Relaxed point defects in LaFeOsSi2 (I-4m2)

Each is one defect in a periodic cell, named by the atoms that it adds and removes. Nearby atoms may have rearranged, and its site needn't be the most stable one. Unless it was free, the lattice is the bulk crystal's, which may come from another functional.

One La vacancy (Fe12La11Os12Si24), relaxed in r2SCAN:
59
Lattice="0 0 -10.5802 -10.1247 -1.9687 5.2901 -28.4055 4.2185 0" pbc="T T T"
Si -18.256 2.143 -9.152
Si -14.203 2.109 -9.222
Os -10.122 0.018 -7.933
Os -1.987 -0.003 -7.937
Os -6.114 0.052 -7.93
Fe -16.221 2.13 -7.929
Fe -24.348 2.158 -7.942
Fe -20.299 2.155 -7.928
Si -4.044 0.025 -6.718
Si -12.138 0.052 -6.656
Si -8.14 0.021 -6.611
Si 0 0 -6.603
Si -16.213 0.103 -6.648
La -18.258 2.15 -5.295
La -14.203 2.109 -5.29
La -34.493 2.227 -5.286
La -30.427 2.197 -5.29
La -26.362 2.175 -5.29
La -22.3 2.168 -5.29
Si -8.135 0.016 -3.97
Si 0 0 -3.977
Si -12.145 0.045 -3.925
Si -4.053 0.021 -3.89
Si -20.274 0.106 -3.862
Si -16.209 0.099 -3.933
Fe -10.124 0.022 -2.656
Fe -6.093 0.05 -2.652
Fe -14.182 0.091 -2.652
Os -16.218 2.125 -2.652
Os -20.302 2.177 -2.651
Fe -1.991 0 -2.635
Fe -22.31 0.12 -2.639
Fe -18.231 0.095 -2.638
Os -32.416 2.198 -2.64
Os -28.408 2.232 -2.643
Os -24.344 2.156 -2.639
Os -36.544 2.253 -2.647
Si -22.317 2.147 -1.357
Si -18.26 2.135 -1.4
Si -14.203 2.109 -1.358
Si -34.486 2.225 -1.428
Si -26.392 2.198 -1.366
Si -30.39 2.228 -1.321
La -4.037 0.023 0.004
La -20.272 0.1 -0.005
La -16.23 0.082 0
La -12.168 0.074 0
La -8.103 0.053 0
Si -30.395 2.234 1.32
Si -34.477 2.229 1.4
Si -26.385 2.205 1.366
Si -22.321 2.151 1.357
Os -22.312 0.124 2.638
Os -18.229 0.073 2.639
Fe -32.437 2.2 2.638
Fe -28.406 2.227 2.634
Os -14.187 0.094 2.651
Fe -36.539 2.25 2.656
Si -20.27 0.115 3.89

One Fe vacancy (Fe11La12Os12Si24, net moment 2.3 μB), relaxed in r2SCAN:
59
Lattice="0 0 -10.5802 -10.1247 -1.9687 5.2901 -28.4055 4.2185 0" pbc="T T T"
Si -18.243 2.181 -9.241
Fe -20.282 2.153 -7.967
Os -2.114 -0.087 -7.936
Os -10.11 0.032 -7.935
Os -6.1 0.032 -7.948
Fe -16.197 2.139 -7.931
Fe -24.33 2.158 -7.935
Si -8.111 0.044 -6.657
Si -12.15 0.067 -6.727
Si -4.103 0.009 -6.63
Si -16.174 0.102 -6.602
La -22.286 2.122 -5.298
La -18.278 2.107 -5.3
La -14.169 2.084 -5.282
La -34.496 2.243 -5.278
La -30.402 2.228 -5.303
La -26.383 2.2 -5.302
La -10.125 -1.94 -5.221
Si -24.325 0.149 -3.958
Si -4.057 0.031 -3.908
Si -20.269 0.103 -3.853
Si -16.208 0.085 -3.93
Si -8.209 0.049 -3.664
Si -12.056 0.061 -3.64
Fe -2.021 0.005 -2.654
Fe -6.072 0.041 -2.614
Fe -22.308 0.137 -2.645
Fe -18.239 0.099 -2.636
Fe -14.2 0.08 -2.614
Os -16.23 2.106 -2.645
Os -36.424 2.159 -2.645
Os -32.433 2.215 -2.645
Os -28.39 2.209 -2.632
Os -24.334 2.163 -2.645
Os -20.304 2.153 -2.629
Si -10.126 -1.869 -1.627
Si -18.265 2.135 -1.382
Si -30.412 2.193 -1.36
Si -14.242 2.105 -1.309
Si -34.431 2.226 -1.324
Si -26.36 2.175 -1.35
Si -22.32 2.154 -1.332
La -8.138 0.047 -0.069
La -12.131 0.069 -0.059
La -4.029 0.044 0.01
La -16.244 0.075 0.013
La -20.272 0.084 0.059
Si -26.366 2.135 1.324
Si -34.471 2.22 1.35
Si -30.43 2.159 1.312
Si -22.307 2.195 1.309
Si -10.122 -1.967 1.367
Os -14.199 0.101 2.629
Os -22.382 0.211 2.645
Os -18.147 0.192 2.645
Fe -36.499 2.234 2.645
Fe -32.467 2.182 2.641
Fe -28.4 2.181 2.614
Si -20.264 0.009 3.64

One Os vacancy (Fe12La12Os11Si24, net moment 0.4 μB), relaxed in r2SCAN:
59
Lattice="0 0 -10.5802 -10.1247 -1.9687 5.2901 -28.4055 4.2185 0" pbc="T T T"
Si -18.265 2.13 -9.174
Os -2.004 0.004 -7.933
Os -6.111 0.061 -7.944
Fe -20.284 2.149 -7.936
Fe -16.224 2.12 -7.936
Fe -24.344 2.173 -7.935
Si -4.052 0.032 -6.697
Si -16.213 0.089 -6.66
Si -12.122 0.066 -6.748
Si -8.127 0.056 -6.679
Si -28.407 4.21 -6.633
La -18.26 2.135 -5.284
La -14.199 2.106 -5.289
La -34.477 2.23 -5.308
La -30.425 2.197 -5.287
La -26.37 2.181 -5.272
La -22.308 2.152 -5.291
Si -8.1 0.048 -3.947
Si -4.075 0.007 -3.882
Si -24.329 0.145 -3.943
Si -16.204 0.115 -3.942
Si -12.153 0.067 -3.894
Si -20.269 0.076 -3.833
Fe -18.2 0.132 -2.654
Os -16.188 2.146 -2.65
Fe -10.122 0.044 -2.645
Fe -6.084 0.037 -2.634
Fe -2.053 -0.033 -2.636
Fe -14.196 0.082 -2.644
Fe -22.338 0.167 -2.645
Os -20.298 2.125 -2.64
Os -32.474 2.173 -2.64
Os -28.42 2.221 -2.636
Os -24.331 2.159 -2.645
Os -36.53 2.265 -2.645
Si -34.498 2.23 -1.379
Si -26.369 2.183 -1.386
Si -18.241 2.153 -1.408
Si -30.442 2.188 -1.348
Si -22.316 2.157 -1.347
La -20.268 0.101 -0.051
La -4.057 0.026 -0.006
La -16.212 0.097 -0.003
La -8.123 0.056 0.044
La -12.148 0.066 0.051
Si -10.134 -1.951 1.389
Si -22.31 2.14 1.355
Si -34.48 2.229 1.386
Si -30.416 2.198 1.37
Si -26.37 2.202 1.379
Os -22.297 0.126 2.645
Os -18.238 0.082 2.643
Os -14.172 0.095 2.64
Fe -36.499 2.234 2.645
Fe -32.448 2.208 2.646
Fe -28.396 2.194 2.634
Si -24.311 0.139 3.935
Si -20.269 0.106 3.894
La -10.134 -1.955 5.246

One Si vacancy (Fe12La12Os12Si23, net moment 1.4 μB), relaxed in r2SCAN:
59
Lattice="0 0 -10.5802 -10.1247 -1.9687 5.2901 -28.4055 4.2185 0" pbc="T T T"
Si -14.203 2.109 -9.272
Si -18.249 2.134 -9.226
Os -1.985 0.002 -8.002
Os -10.128 0.117 -7.875
Os -6.098 0.06 -7.945
Fe -24.335 2.14 -7.95
Fe -20.283 2.124 -7.943
Fe -16.212 2.113 -7.944
Fe -28.394 2.495 -7.889
Si -4.029 0.022 -6.74
Si -12.184 0.072 -6.664
Si -16.22 0.087 -6.612
Si -8.096 0.062 -6.638
La -18.268 2.125 -5.27
La -14.203 2.109 -5.3
La -34.472 2.246 -5.28
La -26.401 2.242 -5.308
La -22.323 2.154 -5.314
La -30.377 2.277 -5.307
Si -16.224 0.097 -3.957
Si -4.033 0.03 -3.862
Si -20.281 0.116 -3.936
Si -12.177 0.084 -3.93
Si -8.089 0.073 -3.93
Si 0 0 -3.699
Fe -22.318 0.137 -2.654
Fe -18.247 0.126 -2.653
Fe -14.195 0.11 -2.66
Fe -6.08 0.062 -2.652
Os -20.325 2.139 -2.651
Os -16.204 2.123 -2.653
Os -36.546 2.248 -2.712
Os -32.432 2.19 -2.655
Fe -10.136 -0.245 -2.599
Fe -2.055 0.007 -2.569
Os -28.402 2.133 -2.585
Os -24.317 2.137 -2.646
Si -18.264 2.212 -1.452
Si -34.501 2.228 -1.45
Si -26.346 2.178 -1.374
Si -14.203 2.109 -1.324
Si -30.434 2.188 -1.348
Si -22.311 2.163 -1.322
La -12.129 0.008 -0.017
La -8.153 -0.027 -0.016
La -4.058 0.004 0.011
La 0 0 -0.046
La -20.262 0.125 0.02
La -16.208 0.096 -0.024
Si -22.306 2.153 1.333
Si -34.498 2.22 1.429
Si -30.441 2.177 1.36
Si -26.353 2.166 1.36
Os -22.326 0.127 2.637
Os -18.205 0.111 2.639
Os -14.213 0.113 2.644
Fe -32.45 2.188 2.638
Fe -36.475 2.243 2.721
Si -20.266 0.037 3.838
